Relaxed structures: Pm-3m LaB6(111) on Fm-3m Cu(111)

4 cells of LaB6(111) on 21 of Cu(111), with [1-10] along [4-51]; the film is strained by −1.4% and −1.4% in the plane and +1.2% along its normal. The learned potential PET-MAD placed the film on the substrate, for up to three pairs of terminations. DFT then relaxed up to 6 Å on each side of the interface, with the rest of the substrate held and the rest of the film rigid, and the same atoms of each slab alone.

The interface (120 B, 126 Cu and 20 La atoms), relaxed in r2SCAN+rVV10:
266
Lattice="-3.7859 10.929 0 -7.5718 -8.7432 0 0 0 35.84" pbc="T T F"
Cu -7.571 -5.834 6.64
Cu -8.833 -3.648 6.64
Cu -6.309 -3.648 6.64
Cu -3.785 -3.648 6.64
Cu -7.571 -1.462 6.64
Cu -5.047 -1.462 6.64
Cu -2.523 -1.462 6.64
Cu -8.833 0.724 6.64
Cu -6.309 0.724 6.64
Cu -3.785 0.724 6.64
Cu -1.261 0.724 6.64
Cu -10.095 2.91 6.64
Cu -7.571 2.91 6.64
Cu -5.047 2.91 6.64
Cu -2.523 2.909 6.64
Cu -8.833 5.095 6.64
Cu -6.309 5.095 6.64
Cu -3.785 5.095 6.64
Cu -5.047 7.281 6.64
Cu -2.523 7.281 6.64
Cu -3.785 9.467 6.64
Cu -7.572 -7.291 8.667
Cu -6.31 -5.106 8.667
Cu -7.572 -2.92 8.667
Cu -5.048 -2.92 8.667
Cu -8.834 -0.734 8.667
Cu -6.31 -0.734 8.667
Cu -3.786 -0.734 8.667
Cu -1.262 -0.734 8.667
Cu -10.096 1.452 8.667
Cu -7.572 1.452 8.667
Cu -5.048 1.452 8.667
Cu -2.524 1.452 8.667
Cu -8.834 3.638 8.667
Cu -6.31 3.638 8.667
Cu -3.786 3.638 8.667
Cu -1.262 3.638 8.667
Cu -7.572 5.824 8.667
Cu -5.048 5.824 8.667
Cu -2.524 5.824 8.667
Cu -6.31 8.009 8.667
Cu -3.786 8.009 8.667
Cu -6.305 -6.555 10.7
Cu -7.567 -4.369 10.7
Cu -5.043 -4.369 10.7
Cu -8.829 -2.184 10.7
Cu -6.305 -2.184 10.7
Cu -3.781 -2.184 10.7
Cu -10.091 0.002 10.7
Cu -7.567 0.002 10.7
Cu -5.043 0.002 10.7
Cu -2.519 0.002 10.7
Cu -11.353 2.188 10.7
Cu -8.829 2.188 10.7
Cu -6.305 2.188 10.7
Cu -3.781 2.188 10.7
Cu -1.257 2.188 10.7
Cu -7.567 4.374 10.7
Cu -5.043 4.374 10.7
Cu -2.519 4.374 10.7
Cu -6.305 6.559 10.7
Cu -3.781 6.56 10.7
Cu -5.043 8.745 10.7
Cu -7.549 -5.826 12.747
Cu -7.563 -1.464 12.721
Cu -5.027 -1.45 12.711
Cu -8.853 0.735 12.724
Cu -1.276 0.714 12.748
Cu -6.306 0.753 12.722
Cu -7.585 2.945 12.715
Cu -2.534 2.943 12.747
Cu -2.538 7.271 12.716
Cu -5.038 -5.809 12.78
Cu -8.827 -3.628 12.762
Cu -6.308 -3.643 12.763
Cu -3.772 -3.646 12.785
Cu -2.523 -1.466 12.777
Cu -3.801 0.74 12.762
Cu -10.096 2.909 12.762
Cu -5.046 2.931 12.762
Cu -6.313 5.129 12.79
Cu -3.803 5.112 12.781
Cu -5.068 7.283 12.789
Cu -3.797 9.478 12.764
Cu -8.852 -0.774 14.689
Cu -6.249 -0.715 14.687
Cu -7.603 1.508 14.693
Cu -7.597 -7.33 14.756
Cu -8.778 -5.094 14.755
Cu -7.534 -2.906 14.845
Cu -5.008 -2.865 14.767
Cu -3.767 -0.705 14.807
Cu -10.11 1.43 14.848
Cu -2.55 1.509 14.751
Cu -8.858 3.651 14.811
Cu -6.361 3.656 14.77
Cu -2.51 5.809 14.819
Cu -3.761 7.964 14.77
Cu -6.264 -5.071 14.851
Cu -1.257 -0.776 14.856
Cu -5.065 1.494 14.851
Cu -3.823 3.674 14.857
Cu -5.074 5.827 14.929
Cu -7.56 5.861 14.931
Cu -6.286 7.997 14.931
Cu -7.562 0.004 16.516
Cu -6.431 -6.58 16.788
Cu -6.302 -2.035 16.82
Cu -9.955 -0.069 16.818
Cu -2.494 0.123 16.777
Cu -6.438 2.117 16.825
Cu -1.264 2.185 16.755
Cu -2.433 4.287 16.794
Cu -7.533 -4.355 16.947
Cu -5.031 -4.132 16.901
Cu -8.803 -2.209 16.891
Cu -3.623 -2.038 16.917
Cu -5.033 0.042 16.884
Cu -8.871 2.18 16.889
Cu -5.264 4.274 16.904
Cu -7.779 4.444 16.916
Cu -3.74 6.349 16.921
Cu -4.837 8.616 16.909
Cu -3.816 2.219 16.962
Cu -3.796 10.895 16.952
Cu -6.309 6.562 17.271
B -4.867 -1.263 18.622
B -7.82 2.995 18.622
B -2.465 7.056 18.623
B -8.073 -7.194 18.673
B -8.646 -5.549 18.66
B -4.3 -2.903 18.719
B -2.211 1.874 18.669
B -6.686 4.315 18.718
B -4.169 7.373 18.721
B -5.953 -2.606 18.767
B -6.113 2.738 18.762
B -3.094 8.667 18.752
La -7.575 0.015 19.306
La -5.677 -5.46 19.418
La -1.915 -1.081 19.411
La -3.787 4.403 19.418
B -7.064 -8.06 19.684
B -8.408 -4.242 19.678
B -7.255 -2.943 19.724
B -8.988 -2.57 19.669
B -4.627 0.088 19.665
B -10.302 1.219 19.715
B -3.466 1.427 19.681
B -5.171 1.774 19.718
B -9.11 2.531 19.668
B -3.295 -3.699 19.771
B -6.502 5.583 19.771
B -5.36 6.907 19.776
B -9.18 -3.58 21.147
B -8.034 -2.264 21.146
B -3.662 0.421 21.144
B -5.374 0.754 21.144
B -9.32 1.545 21.144
B -9.885 3.198 21.145
B -7.478 -3.926 21.167
B -11.036 1.893 21.166
B -4.215 2.071 21.163
B -5.552 5.914 21.209
B -7.264 6.236 21.21
B -6.13 7.562 21.206
La -1.266 2.194 21.544
La -5.057 -2.183 21.585
La -6.936 3.285 21.584
La -3.161 7.666 21.585
B -5.872 -6.445 22.169
B -4.736 -5.118 22.185
B -6.464 -4.787 22.171
B -2.083 -2.068 22.187
B -7.772 -0.981 22.162
B -0.93 -0.738 22.171
B -2.661 -0.42 22.166
B -6.617 0.338 22.158
B -8.337 0.677 22.159
B -3.977 3.375 22.173
B -2.837 4.716 22.167
B -4.554 5.038 22.186
B -6.644 -5.787 23.601
B -5.502 -4.465 23.608
B -2.849 -1.405 23.607
B -6.814 -0.654 23.595
B -8.532 -0.316 23.595
B -1.706 -0.087 23.602
B -7.381 1 23.594
B -3.022 3.717 23.602
B -4.74 4.043 23.607
B -8.714 4.812 23.607
B -3.595 5.365 23.608
B -4.915 9.193 23.606
La -8.207 -3.27 24.105
La -4.422 1.102 24.105
La -10.1 2.195 24.105
La -6.315 6.566 24.105
B -7.886 -6.215 24.596
B -5.24 -3.169 24.596
B -4.1 -1.844 24.596
B -5.818 -1.519 24.596
B -9.779 -0.751 24.596
B -1.454 1.203 24.596
B -7.133 2.296 24.596
B -2.032 2.853 24.596
B -5.993 3.621 24.596
B -7.711 3.946 24.596
B -3.347 6.667 24.596
B -3.925 8.317 24.596
B -8.077 -7.206 26.04
B -8.65 -5.557 26.038
B -4.291 -2.834 26.04
B -6.005 -2.505 26.04
B -9.97 -1.741 26.04
B -4.864 -1.185 26.038
B -10.543 -0.092 26.038
B -2.22 1.866 26.04
B -6.184 2.63 26.04
B -7.898 2.959 26.04
B -6.757 4.279 26.038
B -4.113 7.331 26.04
La -5.681 -5.459 26.492
La -1.895 -1.088 26.492
La -7.574 0.005 26.492
La -3.788 4.377 26.492
B -7.068 -8.08 27.034
B -8.396 -4.245 27.03
B -3.282 -3.708 27.034
B -7.267 -2.943 27.032
B -8.961 -2.615 27.034
B -4.61 0.126 27.03
B -10.289 1.219 27.03
B -3.482 1.428 27.032
B -5.175 1.756 27.034
B -9.16 2.521 27.032
B -6.503 5.591 27.03
B -5.374 6.893 27.032
B -7.46 -3.915 28.51
B -9.139 -3.592 28.512
B -8.022 -2.303 28.516
B -3.674 0.457 28.51
B -5.353 0.78 28.512
B -9.353 1.55 28.51
B -11.031 1.873 28.512
B -4.236 2.068 28.516
B -9.915 3.161 28.516
B -5.567 5.921 28.51
B -7.246 6.244 28.512
B -6.129 7.533 28.516
La -5.059 -2.178 28.857
La -1.273 2.194 28.857
La -6.952 3.287 28.857
La -3.166 7.659 28.857
B -5.857 -6.365 29.278
B -4.806 -5.154 29.28
B -6.383 -4.851 29.273
B -2.071 -1.993 29.278
B -7.75 -0.9 29.278
B -1.021 -0.782 29.28
B -2.598 -0.479 29.273
B -6.699 0.311 29.28
B -8.277 0.614 29.273
B -3.964 3.471 29.278
B -2.913 4.682 29.28
B -4.491 4.985 29.273

The strained slab of Pm-3m LaB6(111) alone (120 B and 20 La atoms), relaxed in r2SCAN+rVV10:
140
Lattice="-3.7859 10.929 0 -7.5718 -8.7432 0 0 0 24" pbc="T T F"
B -4.347 -2.776 6.78
B -5.926 -2.472 6.78
B -4.873 -1.256 6.78
B -0.561 1.595 6.78
B -2.14 1.9 6.78
B -6.24 2.688 6.78
B -7.819 2.993 6.78
B -1.087 3.116 6.78
B -6.766 4.209 6.78
B -2.454 7.06 6.78
B -4.033 7.364 6.78
B -2.98 8.58 6.78
La -5.68 -5.451 7.245
La -1.895 -1.079 7.245
La -7.573 0.014 7.245
La -3.787 4.385 7.245
B -7.067 -8.071 7.598
B -8.392 -4.243 7.598
B -3.281 -3.699 7.598
B -7.259 -2.933 7.598
B -8.96 -2.606 7.598
B -4.606 0.128 7.598
B -10.285 1.221 7.598
B -3.473 1.438 7.598
B -5.174 1.766 7.598
B -9.152 2.531 7.598
B -6.499 5.593 7.598
B -5.366 6.903 7.598
B -7.439 -3.923 9.054
B -9.158 -3.593 9.054
B -8.013 -2.27 9.055
B -3.654 0.448 9.054
B -5.372 0.778 9.054
B -9.332 1.541 9.054
B -11.051 1.871 9.054
B -4.227 2.101 9.055
B -9.906 3.194 9.055
B -5.547 5.913 9.054
B -7.265 6.243 9.054
B -6.12 7.566 9.055
La -5.049 -2.172 9.616
La -1.263 2.2 9.616
La -6.942 3.293 9.616
La -3.156 7.665 9.616
B -5.872 -6.445 10.066
B -4.721 -5.118 10.066
B -6.447 -4.785 10.066
B -2.087 -2.074 10.066
B -7.765 -0.981 10.066
B -0.935 -0.746 10.066
B -2.661 -0.413 10.066
B -6.614 0.347 10.066
B -8.34 0.68 10.066
B -3.979 3.391 10.066
B -2.828 4.718 10.066
B -4.554 5.052 10.066
B -6.636 -5.781 11.501
B -5.488 -4.461 11.501
B -2.85 -1.41 11.501
B -6.81 -0.65 11.5
B -8.529 -0.317 11.501
B -1.702 -0.09 11.501
B -7.381 1.003 11.501
B -3.024 3.722 11.5
B -4.743 4.055 11.501
B -8.703 4.815 11.5
B -3.595 5.375 11.501
B -4.917 9.186 11.5
La -8.204 -3.267 12.009
La -4.418 1.105 12.009
La -10.097 2.198 12.009
La -6.311 6.569 12.009
B -7.883 -6.213 12.5
B -5.236 -3.166 12.5
B -4.097 -1.841 12.5
B -5.815 -1.516 12.5
B -9.776 -0.748 12.5
B -1.451 1.206 12.5
B -7.129 2.299 12.5
B -2.029 2.856 12.5
B -5.99 3.624 12.5
B -7.708 3.949 12.5
B -3.344 6.67 12.5
B -3.922 8.32 12.5
B -8.074 -7.203 13.944
B -8.647 -5.554 13.942
B -4.288 -2.832 13.944
B -6.002 -2.503 13.944
B -9.967 -1.739 13.944
B -4.861 -1.183 13.942
B -10.54 -0.09 13.942
B -2.216 1.869 13.944
B -6.181 2.633 13.944
B -7.895 2.962 13.944
B -6.754 4.282 13.942
B -4.109 7.333 13.944
La -5.677 -5.457 14.396
La -1.892 -1.085 14.396
La -7.571 0.008 14.396
La -3.785 4.379 14.396
B -7.065 -8.077 14.938
B -8.393 -4.243 14.934
B -3.279 -3.705 14.938
B -7.264 -2.941 14.936
B -8.958 -2.613 14.938
B -4.607 0.129 14.934
B -10.286 1.222 14.934
B -3.478 1.431 14.936
B -5.172 1.759 14.938
B -9.157 2.524 14.936
B -6.5 5.593 14.934
B -5.371 6.896 14.936
B -7.457 -3.912 16.414
B -9.135 -3.589 16.416
B -8.019 -2.301 16.42
B -3.671 0.459 16.414
B -5.35 0.783 16.416
B -9.35 1.552 16.414
B -11.028 1.875 16.416
B -4.233 2.071 16.42
B -9.912 3.164 16.42
B -5.564 5.924 16.414
B -7.242 6.247 16.416
B -6.126 7.535 16.42
La -5.056 -2.175 16.761
La -1.27 2.197 16.761
La -6.948 3.29 16.761
La -3.163 7.661 16.761
B -5.854 -6.362 17.182
B -4.803 -5.151 17.184
B -6.38 -4.848 17.177
B -2.068 -1.991 17.182
B -7.747 -0.898 17.182
B -1.017 -0.78 17.184
B -2.595 -0.476 17.177
B -6.696 0.313 17.184
B -8.273 0.617 17.177
B -3.961 3.474 17.182
B -2.91 4.685 17.184
B -4.487 4.988 17.177
